Relaxed structures from a DFT study of an In dangling bond (backed by two As and one O) near the interface of HfO2 on In-terminated InAs(001)

They can include metastable forms and reference structures, such as a clean host or a free molecule. Learned potentials proposed many of the starting structures, and made any amorphous part.

A reaction's end (As40FH2Hf42In48O95, net moment 1 μB), relaxed in r2SCAN:
228
Lattice="12.2171 0 0 0 12.2171 0 -0.5656 0.4822 28.2393" pbc="T T T"
O 0.891 0.724 0.034
In 12.059 2.743 0.249
In 5.91 3.254 0.223
In 8.624 6.871 0.423
In 9.301 11.896 0.442
In 2.871 0.089 0.731
In 2.767 6.52 0.763
As 10.672 7.96 1.606
As 1.213 4.627 1.707
As 7.375 4.893 1.716
As 10.372 1.613 1.843
As 7.357 10.787 1.772
As 4.564 1.667 1.923
As 4.533 8.032 1.864
As 1.305 10.679 2.026
In 2.892 3.234 3.249
In 11.906 6.221 3.205
In 9.021 9.284 3.239
In 8.858 3.287 3.273
In 5.971 0.101 3.434
In 11.998 0.126 3.362
In 5.896 6.335 3.368
In 2.894 9.27 3.51
As 1.346 1.706 4.799
As 10.438 4.732 4.821
As 4.337 4.783 4.835
As 1.263 7.675 4.833
As 7.483 7.828 4.848
As 7.442 1.721 4.886
As 10.433 10.839 4.86
As 4.41 10.852 4.97
In 12.022 3.212 6.329
In 11.993 9.282 6.331
In 2.818 0.186 6.389
In 8.949 0.16 6.403
In 5.861 3.245 6.363
In 2.799 6.239 6.411
In 8.938 6.262 6.377
In 5.956 9.314 6.432
As 4.32 1.738 7.905
As 10.514 1.677 7.875
As 1.254 4.75 7.942
As 7.377 4.775 7.899
As 4.363 7.785 7.889
As 10.466 7.786 7.897
As 1.313 10.806 7.866
As 7.456 10.847 7.973
In 8.974 3.243 9.334
In 5.841 0.177 9.39
In 2.845 9.301 9.43
In 11.976 12.293 9.392
In 2.798 3.245 9.459
In 5.859 6.298 9.459
In 11.974 6.316 9.48
In 8.969 9.265 9.492
As 7.426 1.728 10.809
As 1.232 1.665 10.891
As 10.389 4.797 10.948
As 4.386 10.82 10.938
As 4.273 4.842 10.992
As 7.384 7.782 11.044
As 1.282 7.853 11.027
As 10.579 10.712 11.005
In 8.867 12.254 12.227
In 5.977 3.343 12.302
In 11.902 3.203 12.376
In 2.776 12.343 12.35
In 2.73 6.337 12.605
In 8.919 6.285 12.604
In 5.918 9.374 12.587
In -0.102 9.329 12.777
As 4.432 1.72 13.606
As 10.189 1.7 13.725
As 1.212 4.607 14.024
As 7.598 10.849 14.016
As 7.337 4.701 14.137
As 4.204 7.999 14.125
As 10.495 7.661 14.234
As 1.443 11.059 14.197
In 5.824 12.403 15.129
In 3.076 3.198 15.21
In 11.803 0.46 15.297
In 5.556 6.168 15.361
In 8.501 2.699 15.506
In 11.469 5.53 15.499
In 9.289 9.52 15.801
In 3.146 9.753 15.916
O 3.978 4.936 16.06
O 11.08 10.86 16.078
O 10.026 4.131 16.157
O 4.835 10.982 16.272
O 6.675 1.719 16.424
O 2.73 1.75 16.6
F 6.962 9.367 16.739
O -0.141 2.033 16.776
O 9.431 1.671 17.196
O 1.579 9.269 17.322
O 10.831 8.386 17.587
O 11.77 5.37 17.691
O 8.387 6.545 17.695
O 5.47 6.684 17.666
H 4.991 7.615 17.684
Hf -0.283 10.136 17.738
Hf 10.703 3.216 17.831
O 4.196 8.905 17.766
Hf 1.456 1.698 18.011
Hf 3.785 5.266 18.058
Hf 5.743 10.338 18.073
Hf 5.867 1.861 18.268
O 4.7 3.4 18.285
O 0.791 11.956 18.295
O 2.264 3.941 18.53
Hf 10.233 6.713 18.49
O 5.009 12.318 18.477
O 7.573 11.362 18.564
O 2.262 6.552 18.668
O 10.134 10.882 18.654
Hf 9.101 0.483 18.811
Hf 7.132 6.847 19.12
Hf 2.584 8.677 19.088
O 0.116 3.091 19.205
O 9.746 4.595 19.167
O 7.579 2.033 19.27
O 6.872 8.878 19.263
Hf 0.742 5.167 19.454
O 2.642 1.335 19.644
O 10.045 2.116 19.654
O 0.484 9.61 19.677
O 2.92 10.614 19.664
Hf 8.63 9.977 19.805
O 9.021 7.743 19.889
O 4.361 5.153 20.007
O 11.745 6.871 19.965
O 7.223 5.064 20.09
Hf 3.476 3.224 20.238
O 4.331 7.924 20.172
O 5.337 10.476 20.198
Hf 8.481 3.499 20.34
O 5.072 1.934 20.415
Hf 1.242 11.484 20.393
Hf 4.278 12.144 20.405
O 11.758 12.518 20.585
O 9.014 11.856 20.782
O 2.152 4.921 20.977
Hf 11.554 2.368 21.107
O 1.85 7.857 21.093
Hf -0.049 8.419 21.275
O 10.239 9.523 21.254
O -0.278 4.543 21.387
Hf 3.488 6.519 21.413
Hf 5.653 8.933 21.441
O 6.901 7.289 21.506
O 1.255 2.524 21.801
O 7.709 9.769 21.755
O 2.671 12.171 21.784
O 5.838 12.364 21.871
O 9.746 3.228 21.997
O 6.999 3.282 22.046
O 8.896 5.834 22.049
Hf 8.897 7.939 22.05
Hf 10.597 11.51 22.107
O 0.422 10.44 22.169
O 3.739 2.93 22.269
Hf 6.921 5.294 22.369
O 5.01 5.583 22.503
Hf 5.519 1.965 22.585
O 11.204 1.166 22.717
O 10.877 7.433 22.659
O 4.268 8.054 22.75
Hf 10.582 5.087 22.82
Hf 1.444 4.468 22.878
Hf 2.331 1.442 23.202
O 5.586 10.128 23.193
Hf 7.162 11.419 23.162
O 2.747 5.889 23.31
O 9.054 12.254 23.439
O 0.109 5.628 23.834
Hf 9.847 1.946 23.99
O 8.625 8.041 23.998
O 10.861 10.617 24.049
O 4.096 1.047 24.068
O 6.707 1.069 24.079
O 11.116 3.507 24.134
O 1.899 3.149 24.304
O 1.036 12.631 24.335
O 6.86 5.354 24.368
Hf 4.55 6.142 24.422
Hf 0.747 10.581 24.38
Hf 4.293 9.255 24.525
O 9.851 5.734 24.686
O 0.404 8.575 24.693
O 2.766 10.575 24.694
Hf 10.615 7.822 24.824
O 8.397 3.036 24.878
O 7.767 10.527 24.958
O 5.783 7.822 25.052
O 3.216 7.652 25.241
O 4.155 4.529 25.4
O 10.655 0.952 25.53
Hf 11.612 4.806 25.719
Hf 7.489 8.583 25.733
Hf 9.62 11.207 25.651
Hf 7.012 1.832 25.942
Hf 8.283 4.871 25.905
O 9.732 9.137 26.049
O 5.069 10.435 26.033
Hf 3.927 12.243 25.979
Hf 1.384 7.365 26.096
O 1.403 5.334 26.172
Hf 0.362 0.999 26.289
Hf 2.56 3.657 26.28
O 11.556 6.813 26.262
O 0.246 11.105 26.32
O 2.443 1.437 26.48
O 8.228 0.494 26.629
O 0.291 3.121 26.567
O 8.119 6.758 26.619
O 5.288 1.259 26.672
O 6.929 3.64 26.974
O 10.05 4.333 26.965
H 2.916 6.716 27.41
O 1.036 8.452 27.733
O 6.932 8.895 27.666
O 10.096 11.186 27.662
O 3.506 11.479 27.832
O 3.396 4.065 27.973
In -0.4 10.005 28.167
In 5.18 10.1 28.205

A reaction's end (As40FHHf42In48O95), relaxed in r2SCAN:
227
Lattice="12.2171 0 0 0 12.2171 0 -0.5656 0.4822 28.2393" pbc="T T T"
O 0.892 0.734 0.042
In 12.054 2.75 0.248
In 5.911 3.25 0.21
In 8.624 6.881 0.416
In 9.306 11.896 0.436
In 2.878 0.103 0.722
In 2.776 6.521 0.76
As 10.676 7.962 1.61
As 1.222 4.627 1.713
As 7.381 4.89 1.712
As 10.379 1.609 1.848
As 7.369 10.781 1.779
As 4.574 1.669 1.93
As 4.545 8.03 1.866
As 1.317 10.684 2.025
In 11.914 6.221 3.207
In 2.902 3.233 3.257
In 8.863 3.285 3.272
In 9.032 9.28 3.252
In 5.984 0.097 3.435
In 12.009 0.123 3.365
In 5.905 6.329 3.37
In 2.903 9.269 3.508
As 1.36 1.701 4.815
As 10.45 4.725 4.826
As 1.277 7.671 4.84
As 7.457 1.714 4.896
As 4.351 4.776 4.851
As 7.495 7.815 4.862
As 10.452 10.834 4.877
As 4.428 10.843 4.976
In 12.033 3.21 6.339
In 12.016 9.276 6.346
In 2.842 0.179 6.396
In 8.963 0.153 6.416
In 5.874 3.232 6.375
In 2.808 6.235 6.423
In 8.955 6.249 6.39
In 5.968 9.303 6.443
As 4.34 1.722 7.929
As 10.531 1.671 7.893
As 7.394 4.757 7.918
As 4.374 7.776 7.911
As 10.489 7.773 7.91
As 1.354 10.789 7.885
As 1.268 4.744 7.963
As 7.472 10.833 7.989
In 8.984 3.224 9.36
In 12.02 12.292 9.391
In 5.855 12.368 9.415
In 2.816 3.236 9.475
In 5.869 6.279 9.472
In 11.994 6.313 9.506
In 8.991 9.249 9.502
In 2.877 9.291 9.474
As 7.45 1.688 10.838
As 1.262 1.651 10.916
As 4.289 4.825 11.015
As 10.396 4.793 10.967
As 7.396 7.771 11.05
As 10.634 10.693 10.991
As 4.426 10.796 11
As 1.314 7.835 11.069
In 8.946 12.233 12.229
In 5.985 3.31 12.317
In 11.916 3.194 12.381
In 2.802 12.331 12.391
In 8.884 6.247 12.614
In 2.783 6.334 12.659
In 5.96 9.329 12.653
In -0.057 9.346 12.792
As 4.477 1.678 13.649
As 10.202 1.705 13.736
As 1.225 4.59 14.019
As 7.73 10.786 14.021
As 7.317 4.681 14.152
As 10.515 7.637 14.196
As 4.264 7.962 14.199
As 1.465 11.063 14.258
In 5.961 12.374 15.116
In 3.088 3.176 15.223
In 11.788 0.46 15.326
In 8.505 2.707 15.52
In 11.497 5.524 15.51
In 5.59 6.122 15.504
In 9.403 9.421 15.812
In 3.199 9.758 15.958
O 10.035 4.142 16.143
O 3.91 4.916 16.055
O 11.011 10.848 16.071
O 5.044 10.872 16.195
O 6.693 1.704 16.438
O 2.691 1.718 16.583
O -0.165 2.04 16.78
F 7.465 9.488 16.829
O 9.419 1.69 17.218
O 1.53 9.251 17.32
O 10.663 8.462 17.496
O 11.763 5.41 17.677
O 5.601 6.342 17.66
O 8.39 6.581 17.656
Hf 10.682 3.241 17.84
O 4.151 9.07 17.801
Hf -0.273 10.183 17.756
Hf 1.44 1.734 18.01
Hf 3.86 5.283 18.067
Hf 5.797 10.323 18.076
Hf 5.851 1.827 18.279
O 4.671 3.35 18.28
O 0.749 11.962 18.252
O 4.969 12.274 18.447
O 2.256 3.916 18.541
Hf 10.195 6.744 18.488
O 7.548 11.422 18.646
O 2.288 6.541 18.671
O 10.107 10.911 18.651
Hf 9.091 0.511 18.856
Hf 7.044 6.811 19.024
O 9.724 4.635 19.148
Hf 2.605 8.679 19.065
O 0.087 3.121 19.199
O 6.878 8.86 19.224
O 7.558 2.061 19.287
Hf 0.756 5.191 19.429
O 2.581 1.27 19.644
O 10.025 2.162 19.669
O 0.42 9.649 19.675
O 2.875 10.598 19.725
Hf 8.636 9.976 19.801
O 11.759 6.911 19.924
O 9.044 7.772 19.891
O 4.348 5.098 20.045
O 7.214 5.088 20.093
Hf 3.445 3.215 20.233
O 4.35 7.887 20.152
O 5.326 10.453 20.176
Hf 8.464 3.531 20.347
O 5.03 1.898 20.399
Hf 1.231 11.531 20.406
Hf 4.258 12.111 20.396
O 11.728 12.547 20.563
O 9.01 11.873 20.815
O 2.126 4.94 20.98
Hf 11.543 2.394 21.11
O 1.848 7.879 21.086
Hf -0.054 8.433 21.258
O 10.232 9.547 21.271
O -0.295 4.564 21.387
Hf 3.472 6.52 21.408
Hf 5.644 8.921 21.436
O 6.891 7.298 21.531
O 7.697 9.772 21.733
O 1.257 2.542 21.788
O 2.671 12.186 21.805
O 5.835 12.351 21.854
O 9.734 3.239 22.011
O 6.974 3.291 22.03
O 8.886 5.832 22.046
Hf 8.886 7.938 22.032
Hf 10.599 11.523 22.114
O 0.423 10.479 22.167
O 3.74 2.934 22.267
Hf 6.903 5.309 22.361
O 4.996 5.608 22.514
Hf 5.512 1.955 22.567
O 10.872 7.435 22.642
O 11.215 1.181 22.719
O 4.242 8.078 22.738
Hf 10.572 5.101 22.823
Hf 1.426 4.487 22.881
Hf 7.172 11.419 23.132
Hf 2.333 1.464 23.204
O 5.595 10.129 23.189
O 2.734 5.901 23.314
O 9.064 12.26 23.465
O 0.1 5.651 23.842
Hf 9.858 1.958 23.993
O 8.628 8.049 23.991
O 4.096 1.059 24.071
O 6.707 1.072 24.06
O 11.126 3.52 24.136
O 10.87 10.623 24.056
O 1.041 0.432 24.344
O 1.896 3.17 24.306
O 6.861 5.356 24.366
Hf 4.535 6.154 24.428
Hf 0.755 10.598 24.376
Hf 4.294 9.268 24.516
O 9.846 5.744 24.691
O 0.409 8.591 24.689
O 2.773 10.592 24.694
Hf 10.617 7.837 24.809
O 8.402 3.04 24.878
O 7.764 10.53 24.943
O 5.779 7.83 25.042
O 3.213 7.668 25.242
O 4.148 4.545 25.414
O 10.659 0.962 25.538
Hf 9.613 11.214 25.638
Hf 11.607 4.821 25.724
Hf 7.49 8.589 25.718
Hf 7.011 1.831 25.925
Hf 8.274 4.878 25.897
O 9.728 9.145 26.042
O 5.07 10.446 26.03
Hf 3.927 12.251 25.975
Hf 1.379 7.38 26.095
O 1.397 5.349 26.183
Hf 0.362 1.006 26.293
Hf 2.553 3.669 26.285
O 11.551 6.832 26.258
O 0.267 11.115 26.325
O 2.446 1.446 26.492
O 8.222 0.496 26.628
O 0.292 3.133 26.572
O 8.109 6.762 26.619
O 5.289 1.267 26.669
O 6.924 3.639 26.965
O 10.049 4.341 26.97
H 2.925 6.726 27.408
O 1.039 8.457 27.739
O 6.936 8.905 27.658
O 10.101 11.192 27.655
O 3.516 11.486 27.836
O 3.391 4.065 27.982
In -0.393 10.017 28.16
In 5.187 10.107 28.197

A reaction's end (As40FH2Hf42In48O95, net moment 1 μB), relaxed in HSE06:
228
Lattice="12.2171 0 0 0 12.2171 0 -0.5656 0.4822 28.2393" pbc="T T T"
O 0.918 0.739 0.049
In 5.922 3.282 0.236
In 12.07 2.75 0.258
In 8.626 6.877 0.428
In 9.319 11.885 0.453
In 2.884 0.098 0.751
In 2.752 6.536 0.782
As 10.667 7.963 1.629
As 1.219 4.629 1.735
As 7.389 4.899 1.74
As 7.37 10.785 1.787
As 10.39 1.608 1.852
As 4.573 1.685 1.933
As 4.533 8.032 1.879
As 1.317 10.695 2.049
In 11.905 6.224 3.219
In 2.9 3.234 3.27
In 8.873 3.28 3.281
In 9.023 9.282 3.259
In 5.979 0.111 3.432
In 12.005 0.131 3.383
In 5.898 6.337 3.379
In 2.901 9.273 3.523
As 1.355 1.709 4.82
As 10.446 4.729 4.833
As 1.271 7.677 4.845
As 7.454 1.72 4.895
As 4.347 4.783 4.851
As 7.487 7.825 4.863
As 10.442 10.837 4.874
As 4.424 10.859 4.972
In 12.03 3.216 6.341
In 12.003 9.282 6.341
In 2.836 0.187 6.394
In 8.96 0.16 6.411
In 5.874 3.245 6.369
In 2.806 6.241 6.419
In 8.949 6.261 6.383
In 5.964 9.322 6.434
As 4.336 1.737 7.915
As 10.522 1.679 7.885
As 7.388 4.776 7.905
As 4.374 7.792 7.889
As 10.48 7.78 7.907
As 1.329 10.806 7.869
As 1.267 4.749 7.953
As 7.469 10.846 7.98
In 8.981 3.243 9.338
In 5.86 0.179 9.394
In 2.855 9.3 9.428
In 12 12.3 9.388
In 2.813 3.244 9.466
In 5.874 6.31 9.453
In 11.987 6.312 9.491
In 8.982 9.261 9.493
As 7.435 1.733 10.817
As 1.254 1.658 10.901
As 4.4 10.814 10.935
As 10.397 4.791 10.951
As 4.285 4.861 10.981
As 1.312 7.843 11.029
As 10.605 10.711 10.989
As 7.402 7.779 11.05
In 8.9 12.257 12.205
In 5.985 3.371 12.289
In 11.912 3.196 12.371
In 2.803 12.327 12.354
In 2.763 6.342 12.624
In 8.922 6.267 12.611
In 5.93 9.374 12.578
In -0.078 9.322 12.752
As 4.406 1.774 13.579
As 10.212 1.688 13.723
As 1.223 4.604 14.002
As 7.659 10.827 13.993
As 7.327 4.709 14.14
As 10.547 7.637 14.193
As 4.264 7.957 14.165
As 1.449 11.054 14.195
In 5.997 0.352 14.972
In 3.061 3.212 15.236
In 11.805 0.45 15.311
In 8.556 2.751 15.495
In 11.519 5.541 15.51
In 5.603 6.148 15.51
H 5.542 10.233 15.634
In 9.392 9.431 15.849
In 3.02 9.632 15.911
O 4.999 10.937 16.028
O 10.09 4.134 16.136
O 3.928 4.931 16.058
O 11.123 10.848 16.083
O 6.693 1.737 16.412
O 2.712 1.738 16.585
F 6.755 9.24 16.689
O -0.141 1.988 16.793
O 9.423 1.701 17.196
O 1.498 9.192 17.33
O 10.809 8.401 17.59
O 11.792 5.383 17.691
O 5.631 6.339 17.658
O 8.446 6.57 17.67
Hf 10.715 3.219 17.836
O 4.069 9.142 17.752
Hf -0.286 10.152 17.776
Hf 1.467 1.697 18.023
Hf 3.881 5.295 18.067
Hf 5.748 10.261 18.155
Hf 5.852 1.808 18.257
O 4.708 3.359 18.295
O 0.808 11.943 18.318
O 4.978 12.241 18.424
O 2.292 3.921 18.547
Hf 10.247 6.721 18.52
O 7.586 11.332 18.547
O 2.31 6.539 18.69
O 10.138 10.893 18.659
Hf 9.09 0.484 18.808
Hf 7.094 6.798 19.017
O 9.748 4.583 19.147
Hf 2.574 8.683 19.097
O 0.12 3.087 19.201
O 6.892 8.851 19.249
O 7.568 2.012 19.251
Hf 0.79 5.162 19.438
O 10.042 2.112 19.649
O 2.641 1.306 19.651
O 0.49 9.612 19.701
Hf 8.652 9.965 19.811
O 2.909 10.594 19.755
O 9.053 7.761 19.903
O 4.38 5.124 20.038
O 11.78 6.867 19.971
O 7.257 5.074 20.09
Hf 3.508 3.218 20.211
O 4.332 7.926 20.162
O 5.357 10.46 20.215
Hf 8.475 3.487 20.325
O 5.08 1.877 20.383
Hf 1.241 11.494 20.429
Hf 4.267 12.119 20.407
O 11.753 12.52 20.604
O 9.019 11.852 20.77
O 2.163 4.897 20.981
Hf 11.548 2.371 21.112
O 1.851 7.849 21.112
Hf -0.043 8.411 21.286
O 10.245 9.53 21.275
O -0.273 4.535 21.396
Hf 3.487 6.509 21.41
O 6.898 7.284 21.536
Hf 5.656 8.904 21.461
O 1.23 2.512 21.841
O 7.707 9.763 21.753
O 2.682 12.181 21.803
O 5.825 12.338 21.889
O 9.739 3.235 21.985
O 6.987 3.272 22.018
Hf 8.89 7.927 22.045
O 8.895 5.835 22.068
Hf 10.591 11.508 22.115
O 3.75 2.882 22.245
O 0.419 10.447 22.188
Hf 6.918 5.29 22.353
O 5.008 5.58 22.515
Hf 5.527 1.939 22.585
O 11.176 1.169 22.718
O 10.876 7.432 22.667
Hf 10.579 5.08 22.823
O 4.265 8.041 22.757
Hf 1.438 4.46 22.874
Hf 2.345 1.447 23.218
O 5.591 10.1 23.208
Hf 7.156 11.4 23.18
O 2.742 5.886 23.298
O 9.047 12.235 23.449
O 0.104 5.611 23.837
Hf 9.846 1.934 24.008
O 8.629 8.044 24.004
O 4.106 1.047 24.088
O 6.715 1.064 24.083
O 11.094 3.504 24.142
O 10.864 10.621 24.071
O 1.915 3.16 24.31
O 1.038 0.418 24.35
O 6.88 5.337 24.358
Hf 4.534 6.147 24.418
Hf 0.743 10.589 24.398
Hf 4.286 9.248 24.54
O 9.853 5.733 24.696
O 0.397 8.583 24.713
O 2.766 10.575 24.704
Hf 10.61 7.823 24.824
O 8.395 3.019 24.901
O 7.756 10.52 24.978
O 5.773 7.816 25.061
O 3.203 7.65 25.25
O 4.148 4.545 25.407
O 10.657 0.938 25.54
Hf 11.606 4.806 25.723
Hf 7.491 8.565 25.737
Hf 9.614 11.196 25.665
Hf 8.278 4.864 25.899
Hf 7.012 1.817 25.957
Hf 3.918 12.237 25.995
Hf 1.37 7.369 26.114
O 9.713 9.128 26.054
O 5.044 10.419 26.057
O 1.396 5.339 26.186
Hf 0.369 1.004 26.301
Hf 2.563 3.67 26.285
O 11.556 6.813 26.258
O 0.267 11.114 26.343
O 2.447 1.444 26.48
O 0.289 3.124 26.58
O 8.107 6.744 26.639
O 8.235 0.488 26.654
O 5.298 1.227 26.679
O 6.921 3.627 26.983
O 10.053 4.332 26.972
H 2.901 6.719 27.433
O 6.928 8.885 27.674
O 10.106 11.173 27.676
O 1.015 8.448 27.758
O 3.516 11.49 27.862
O 3.419 4.059 27.973
In -0.38 10.026 28.193
In 5.189 10.103 28.217

A reaction's end (As40FH2Hf42In48O95, net moment 1 μB), relaxed in HSE06 under constraints:
228
Lattice="12.2171 0 0 0 12.2171 0 -0.5656 0.4822 28.2393" pbc="T T T"
O 0.906 0.746 0.048
In 5.904 3.289 0.234
In 12.058 2.762 0.262
In 8.613 6.888 0.418
In 9.299 11.893 0.462
In 2.866 0.105 0.76
In 2.739 6.542 0.778
As 10.657 7.964 1.627
As 1.212 4.634 1.738
As 7.381 4.904 1.732
As 7.358 10.785 1.796
As 10.381 1.613 1.853
As 4.564 1.688 1.934
As 4.524 8.034 1.874
As 1.305 10.696 2.052
In 11.897 6.228 3.22
In 2.895 3.239 3.273
In 8.864 3.287 3.279
In 9.019 9.281 3.262
In 5.97 0.115 3.437
In 11.997 0.136 3.386
In 5.893 6.339 3.375
In 2.897 9.276 3.523
As 1.355 1.707 4.822
As 10.443 4.728 4.833
As 1.27 7.677 4.843
As 7.452 1.72 4.894
As 4.348 4.783 4.853
As 7.487 7.818 4.862
As 10.441 10.836 4.877
As 4.422 10.854 4.977
In 12.03 3.215 6.341
In 12.007 9.281 6.343
In 2.837 0.186 6.398
In 8.959 0.159 6.412
In 5.874 3.24 6.372
In 2.808 6.243 6.418
In 8.946 6.254 6.388
In 5.971 9.316 6.435
As 4.343 1.728 7.919
As 10.526 1.674 7.884
As 1.271 4.748 7.949
As 7.392 4.762 7.912
As 4.39 7.777 7.89
As 10.481 7.777 7.902
As 1.338 10.799 7.873
As 7.475 10.84 7.98
In 8.983 3.226 9.348
In 5.866 0.165 9.403
In 2.888 9.3 9.423
In 12.004 12.294 9.387
In 2.82 3.245 9.46
In 5.878 6.289 9.467
In 11.987 6.308 9.485
In 8.988 9.254 9.495
As 7.452 1.703 10.83
As 1.26 1.658 10.888
As 10.397 4.788 10.949
As 4.296 4.832 10.998
As 1.343 7.829 11
As 7.401 7.778 11.048
As 10.611 10.707 10.991
As 4.421 10.803 10.953
In 8.902 12.226 12.245
In 5.993 3.325 12.307
In 2.825 12.353 12.344
In 11.909 3.182 12.359
In 2.772 6.336 12.624
In 8.914 6.263 12.602
In 5.933 9.344 12.62
In 0.007 9.357 12.704
As 4.476 1.698 13.626
As 10.209 1.687 13.727
As 1.244 4.569 13.982
As 7.666 10.783 14.031
As 7.322 4.707 14.138
As 10.668 7.594 14.092
As 4.243 7.951 14.167
As 1.502 11.064 14.191
In 5.918 12.387 15.118
In 3.091 3.176 15.209
In 11.852 0.461 15.274
In 8.52 2.738 15.486
In 11.554 5.511 15.495
In 5.564 6.121 15.493
In 9.637 9.351 15.772
In 3.193 9.753 15.937
O 11.174 10.83 16.041
O 10.091 4.137 16.108
O 3.907 4.906 16.065
H 7.506 8.965 16.295
O 4.942 10.971 16.256
O 6.661 1.717 16.427
F 6.563 8.843 16.454
O 2.703 1.752 16.597
O -0.151 1.982 16.794
O 9.4 1.727 17.179
O 1.565 9.281 17.321
O 10.848 8.403 17.544
O 8.432 6.605 17.649
O 11.784 5.394 17.678
O 5.625 6.308 17.654
Hf 10.702 3.231 17.816
O 4.112 9.057 17.808
Hf -0.231 10.184 17.771
Hf 1.461 1.729 18.031
Hf 3.865 5.295 18.072
Hf 5.664 10.35 18.143
Hf 5.838 1.832 18.264
O 4.684 3.37 18.322
O 0.799 11.962 18.317
Hf 10.237 6.734 18.494
O 7.557 11.348 18.452
O 4.949 12.298 18.514
O 2.271 3.925 18.559
O 10.118 10.899 18.601
O 2.293 6.548 18.693
Hf 9.069 0.495 18.774
Hf 7.075 6.823 19.002
O 9.731 4.603 19.123
Hf 2.581 8.688 19.09
O 6.921 8.893 19.073
O 0.098 3.108 19.196
O 7.551 2.022 19.259
Hf 0.769 5.178 19.437
O 10.026 2.124 19.63
O 2.61 1.309 19.675
O 0.472 9.631 19.691
Hf 8.633 9.975 19.752
O 2.901 10.604 19.771
O 9.041 7.785 19.877
O 11.757 6.885 19.955
O 4.352 5.133 20.051
O 7.245 5.09 20.08
Hf 3.477 3.234 20.237
O 4.332 7.929 20.188
O 5.347 10.466 20.216
Hf 8.463 3.505 20.309
O 5.051 1.909 20.433
Hf 1.233 11.517 20.431
Hf 4.252 12.137 20.455
O 11.734 12.532 20.59
O 8.997 11.859 20.714
O 2.134 4.919 20.986
Hf 11.529 2.388 21.099
O 1.831 7.863 21.11
O 10.221 9.551 21.249
Hf -0.062 8.431 21.273
O -0.296 4.553 21.389
Hf 3.461 6.523 21.418
O 6.879 7.315 21.48
Hf 5.621 8.922 21.486
O 7.676 9.78 21.716
O 1.214 2.533 21.837
O 2.652 12.193 21.829
O 5.801 12.356 21.91
O 6.97 3.298 22.021
O 9.72 3.255 21.969
Hf 8.872 7.963 22.022
O 8.874 5.868 22.057
Hf 10.561 11.525 22.086
O 0.396 10.461 22.177
O 3.723 2.922 22.278
Hf 6.901 5.314 22.332
O 4.996 5.621 22.515
Hf 5.505 1.973 22.596
O 11.159 1.186 22.703
O 10.856 7.458 22.653
Hf 10.555 5.103 22.811
O 4.231 8.067 22.774
Hf 1.412 4.478 22.877
Hf 2.32 1.471 23.231
O 5.575 10.113 23.227
Hf 7.136 11.421 23.188
O 2.725 5.896 23.306
O 9.019 12.265 23.397
O 0.077 5.635 23.831
Hf 9.826 1.949 23.991
O 8.605 8.072 23.983
O 4.083 1.067 24.095
O 6.694 1.077 24.093
O 11.07 3.524 24.129
O 10.835 10.646 24.053
O 1.874 3.178 24.32
O 6.863 5.355 24.344
O 1.012 0.434 24.353
Hf 4.519 6.163 24.423
Hf 0.713 10.606 24.387
Hf 4.258 9.264 24.555
O 9.828 5.751 24.683
O 0.374 8.6 24.709
O 2.737 10.589 24.714
Hf 10.588 7.837 24.809
O 8.377 3.03 24.897
O 7.751 10.546 24.979
O 5.754 7.832 25.065
O 3.184 7.661 25.26
O 4.127 4.556 25.408
O 10.632 0.953 25.528
Hf 11.578 4.82 25.717
Hf 7.476 8.585 25.73
Hf 9.61 11.21 25.675
Hf 8.254 4.88 25.888
Hf 7.001 1.83 25.962
O 9.698 9.14 26.046
Hf 3.902 12.258 26.002
Hf 1.344 7.383 26.111
O 5.028 10.439 26.062
O 1.368 5.351 26.186
O 11.53 6.827 26.249
Hf 0.346 1.018 26.3
Hf 2.542 3.687 26.288
O 0.217 11.125 26.332
O 2.424 1.461 26.475
O 0.257 3.136 26.58
O 8.088 6.762 26.626
O 8.223 0.501 26.662
O 5.283 1.247 26.686
O 6.901 3.645 26.977
O 10.026 4.353 26.963
H 2.878 6.725 27.427
O 6.917 8.902 27.668
O 10.085 11.177 27.686
O 0.996 8.458 27.756
O 3.498 11.506 27.864
O 3.399 4.071 27.976
In -0.397 10.033 28.195
In 5.176 10.116 28.219
